Relaxed crystal structures

Ti2O3 (I-42d), relaxed in r2SCAN+U:
{"group": "I-42d", "cell": {"a": 5.096, "c": 8.603}, "sites": [["Ti", "8d", 0.2109, 0.25, 0.125], ["O", "4a", 0, 0, 0], ["O", "8c", 0, 0, 0.2939]]}

Ti5O8 (Cmcm), relaxed in r2SCAN+U:
{"group": "Cmcm", "cell": {"a": 3.857, "b": 9.891, "c": 16.394}, "sites": [["Ti", "4c", 0, 0.1138, 0.25], ["Ti", "8f", 0, 0.1342, 0.0322], ["Ti", "8f", 0, 0.2001, 0.6496], ["O", "4c", 0, 0.6545, 0.25], ["O", "4c", 0, 0.9309, 0.25], ["O", "8f", 0, 0.0487, 0.581], ["O", "8f", 0, 0.2222, 0.1528], ["O", "8f", 0, 0.3199, 0.5404]]}

Ti5O8 (R3), relaxed in r2SCAN+U:
{"group": "R3", "cell": {"a": 13.479, "c": 8.303}, "sites": [["Ti", "9b", 0.6681, 0.8334, 0.3333], ["Ti", "9b", 0.1078, 0.1792, 0.6457], ["Ti", "9b", 0.8932, 0.8205, 0.3532], ["Ti", "9b", 0.7753, 0.0072, 0.9787], ["Ti", "9b", 0.2236, 0.992, 0.0216], ["O", "9b", 0.8954, 0.0708, 0.1243], ["O", "9b", 0.826, 0.9062, 0.8772], ["O", "9b", 0.8349, 0.9348, 0.3907], ["O", "9b", 0.1667, 0.0656, 0.61], ["O", "9b", 0.1879, 0.3227, 0.0894], ["O", "9b", 0.857, 0.1783, 0.9101], ["O", "9b", 0.7218, -0.0001, 0.7373], ["O", "9b", 0.2751, 0.9999, 0.2624]]}
